Relaxed crystal structures

Sr2BN2Br (R-3m), relaxed in HSE06:
{"group": "R-3m", "cell": {"a": 4.117, "c": 26.745}, "sites": [["Sr", "6c", 0, 0, 0.2523], ["B", "3a", 0, 0, 0], ["N", "6c", 0, 0, 0.0501], ["Br", "3b", 0, 0, 0.5]]}

Sr2TiGeN4 (P4mm), relaxed in HSE06:
{"group": "P4mm", "cell": {"a": 3.821, "c": 7.754}, "sites": [["Sr", "1a", 0, 0, 0.835], ["Sr", "1b", 0.5, 0.5, 0.1546], ["Ti", "1a", 0, 0, 0.4138], ["Ge", "1b", 0.5, 0.5, 0.6021], ["N", "1a", 0, 0, 0.182], ["N", "1b", 0.5, 0.5, 0.8358], ["N", "2c", 0.5, 0, 0.5102]]}

SrSnN2 (R-3m), relaxed in HSE06:
{"group": "R-3m", "cell": {"a": 3.376, "c": 17.309}, "sites": [["Sr", "3a", 0, 0, 0], ["Sn", "3b", 0, 0, 0.5], ["N", "6c", 0, 0, 0.2343]]}

Sr2HfSnN4 (P2/m), relaxed in HSE06:
{"group": "P2/m", "cell": {"a": 5.861, "b": 3.335, "c": 6.202, "beta": 109.21}, "sites": [["Hf", "1a", 0, 0, 0], ["Sn", "1e", 0.5, 0.5, 0], ["Sr", "1f", 0, 0.5, 0.5], ["Sr", "1g", 0.5, 0, 0.5], ["N", "2m", 0.7336, 0, 0.1995], ["N", "2n", 0.2238, 0.5, 0.2052]]}

Sr2TiSiN4 (I-4), relaxed in HSE06:
{"group": "I-4", "cell": {"a": 5.494, "c": 7.649}, "sites": [["Si", "2a", 0, 0, 0], ["Ti", "2c", 0, 0.5, 0.25], ["Sr", "2b", 0, 0, 0.5], ["Sr", "2d", 0, 0.5, 0.75], ["N", "8g", 0.1356, 0.236, 0.1207]]}

Sr2ScTaN4 (P2/m), relaxed in HSE06:
{"group": "P2/m", "cell": {"a": 5.699, "b": 3.281, "c": 6.125, "beta": 107.99}, "sites": [["Ta", "1a", 0, 0, 0], ["Sc", "1e", 0.5, 0.5, 0], ["Sr", "1f", 0, 0.5, 0.5], ["Sr", "1g", 0.5, 0, 0.5], ["N", "2m", 0.7517, 0, 0.1948], ["N", "2n", 0.2189, 0.5, 0.1967]]}

Sr2AlNbN4 (P4mm), relaxed in r2SCAN:
{"group": "P4mm", "cell": {"a": 3.848, "c": 7.94}, "sites": [["Sr", "1a", 0, 0, 0.825], ["Sr", "1b", 0.5, 0.5, 0.1327], ["Nb", "1a", 0, 0, 0.4138], ["Al", "1b", 0.5, 0.5, 0.5967], ["N", "1a", 0, 0, 0.1784], ["N", "1b", 0.5, 0.5, 0.8292], ["N", "2c", 0.5, 0, 0.5089]]}

SrN2 (I4/mmm), relaxed in HSE06:
{"group": "I4/mmm", "cell": {"a": 3.842, "c": 6.3}, "sites": [["Sr", "2a", 0, 0, 0], ["N", "4e", 0, 0, 0.4006]]}

SrN2 (I4/mmm), no spin, relaxed in HSE06:
{"group": "I4/mmm", "cell": {"a": 3.823, "c": 6.224}, "sites": [["Sr", "2a", 0, 0, 0], ["N", "4e", 0, 0, 0.4014]]}
